Relaxed structures: Ra2CaSeO6

Films of Ra2CaSeO6 with (110) faces were cut to different thicknesses. Each has the bulk's composition, and bare surfaces. Indices refer to the conventional cell of the ordered crystal (Fm-3m). The in-plane lattice was held at the bulk's, and all atoms relaxed.

The (110) surface of Ra2CaSeO6 (Fm-3m), 5.9 Å film, relaxed in r2SCAN (VASP):
20
Lattice="5.8966 0 0 0 8.339 0 0 0 18.5282" pbc="T T F"
O 1.625 0 6.743
O 4.272 0 6.743
Se 2.948 0 7.847
Ra 0 1.92 7.758
Ra 0 6.419 7.758
Ca 2.948 4.169 7.889
O 2.948 1.886 7.96
O 2.948 6.453 7.96
O 1.278 4.169 9.236
O 4.618 4.169 9.236
O 1.67 0 9.292
O 4.227 0 9.292
Ca 0 0 10.64
O 0 2.284 10.568
O 0 6.055 10.568
Se 0 4.169 10.681
Ra 2.948 2.249 10.77
Ra 2.948 6.09 10.77
O 1.323 4.169 11.785
O 4.573 4.169 11.785

The (110) surface of Ra2CaSeO6 (Fm-3m), 5.9 Å film, relaxed in PBEsol (VASP):
20
Lattice="5.8606 0 0 0 8.2882 0 0 0 18.5282" pbc="T T F"
O 1.597 0 6.742
O 4.264 0 6.742
Se 2.93 0 7.842
Ra 0 1.904 7.792
Ra 0 6.384 7.792
Ca 2.93 4.144 7.876
O 2.93 1.889 7.963
O 2.93 6.399 7.963
O 1.283 4.144 9.227
O 4.578 4.144 9.227
O 1.647 0 9.301
O 4.213 0 9.301
O 0 2.255 10.565
O 0 6.033 10.565
Ca 0 0 10.653
Ra 2.93 2.24 10.736
Se 0 4.144 10.686
Ra 2.93 6.048 10.736
O 1.333 4.144 11.787
O 4.527 4.144 11.787

The (110) surface of Ra2CaSeO6 (Fm-3m), 8.8 Å film, relaxed in r2SCAN (VASP):
30
Lattice="5.8966 0 0 0 8.339 0 0 0 21.4585" pbc="T T F"
O 1.626 0 6.587
O 4.27 0 6.587
Se 2.948 0 7.695
Ra 0 1.878 7.688
Ra 0 6.461 7.688
O 2.948 1.908 7.82
O 2.948 6.431 7.82
Ca 2.948 4.169 8.041
O 1.633 0 9.113
O 4.264 0 9.113
O 1.274 4.169 9.419
O 4.623 4.169 9.419
Ca 0 0 10.729
Ra 2.948 1.993 10.729
O 0 2.352 10.729
Se 0 4.169 10.729
O 0 5.987 10.729
Ra 2.948 6.346 10.729
O 1.274 4.169 12.039
O 4.623 4.169 12.039
O 1.633 0 12.346
O 4.264 0 12.346
Ca 2.948 4.169 13.418
O 2.948 1.908 13.638
O 2.948 6.431 13.638
Se 2.948 0 13.763
Ra 0 1.878 13.771
Ra 0 6.461 13.771
O 1.626 0 14.872
O 4.27 0 14.872

The (110) surface of Ra2CaSeO6 (Fm-3m), 8.8 Å film, relaxed in PBEsol (VASP):
30
Lattice="5.8606 0 0 0 8.2882 0 0 0 21.4585" pbc="T T F"
O 1.595 0 6.6
O 4.266 0 6.6
Se 2.93 0 7.705
Ra 0 1.862 7.725
Ra 0 6.426 7.725
O 2.93 1.91 7.836
O 2.93 6.379 7.836
Ca 2.93 4.144 8.043
O 1.612 0 9.132
O 4.249 0 9.132
O 1.277 4.144 9.415
O 4.584 4.144 9.415
Ca 0 0 10.729
Ra 2.93 1.981 10.729
O 0 2.319 10.729
Se 0 4.144 10.729
O 0 5.969 10.729
Ra 2.93 6.307 10.729
O 1.277 4.144 12.043
O 4.584 4.144 12.043
O 1.612 0 12.326
O 4.249 0 12.326
Ca 2.93 4.144 13.415
O 2.93 1.91 13.622
O 2.93 6.379 13.622
Ra 0 1.862 13.733
Ra 0 6.426 13.733
Se 2.93 0 13.753
O 1.595 0 14.858
O 4.266 0 14.858

The (110) surface of Ra2CaSeO6 (Fm-3m), 11.7 Å film, relaxed in r2SCAN (VASP):
40
Lattice="5.8966 0 0 0 8.339 0 0 0 24.3888" pbc="T T F"
O 1.627 0 6.624
O 4.269 0 6.624
Se 2.948 0 7.732
Ra 0 1.875 7.713
Ra 0 6.464 7.713
O 2.948 1.902 7.856
O 2.948 6.437 7.856
Ca 2.948 4.169 7.975
O 1.633 0 9.164
O 4.264 0 9.164
O 1.267 4.169 9.336
O 4.63 4.169 9.336
O 0 2.343 10.647
O 0 5.996 10.647
Ra 2.948 2.035 10.716
Se 0 4.169 10.658
Ra 2.948 6.304 10.716
Ca 0 0 10.784
O 1.299 4.169 11.939
O 4.598 4.169 11.939
O 1.649 0 12.45
O 4.247 0 12.45
Ca 2.948 4.169 13.604
Se 2.948 0 13.731
O 2.948 1.827 13.742
Ra 0 2.134 13.672
Ra 0 6.204 13.672
O 2.948 6.512 13.742
O 1.682 0 15.053
O 4.215 0 15.053
O 1.316 4.169 15.224
O 4.581 4.169 15.224
Ca 0 0 16.413
O 0 2.268 16.533
O 0 6.071 16.533
Ra 2.948 2.294 16.676
Se 0 4.169 16.657
Ra 2.948 6.045 16.676
O 1.321 4.169 17.765
O 4.576 4.169 17.765

The (110) surface of Ra2CaSeO6 (Fm-3m), 11.7 Å film, relaxed in PBEsol (VASP):
40
Lattice="5.8606 0 0 0 8.2882 0 0 0 24.3888" pbc="T T F"
O 1.599 0 6.64
O 4.261 0 6.64
Se 2.93 0 7.748
Ra 0 1.859 7.755
Ra 0 6.429 7.755
O 2.93 1.903 7.877
O 2.93 6.386 7.877
Ca 2.93 4.144 7.985
O 1.613 0 9.189
O 4.247 0 9.189
O 1.271 4.144 9.34
O 4.59 4.144 9.34
Ra 2.93 2.024 10.721
O 0 2.312 10.655
Se 0 4.144 10.668
O 0 5.976 10.655
Ra 2.93 6.264 10.721
Ca 0 0 10.794
O 1.302 4.144 11.951
O 4.559 4.144 11.951
O 1.629 0 12.437
O 4.232 0 12.437
Ca 2.93 4.144 13.595
Se 2.93 0 13.721
O 2.93 1.832 13.733
Ra 0 2.12 13.668
Ra 0 6.168 13.668
O 2.93 6.456 13.733
O 1.66 0 15.049
O 4.201 0 15.049
O 1.317 4.144 15.2
O 4.543 4.144 15.2
Ca 0 0 16.404
O 0 2.241 16.512
O 0 6.047 16.512
Ra 2.93 2.285 16.634
Se 0 4.144 16.641
Ra 2.93 6.003 16.634
O 1.331 4.144 17.749
O 4.53 4.144 17.749
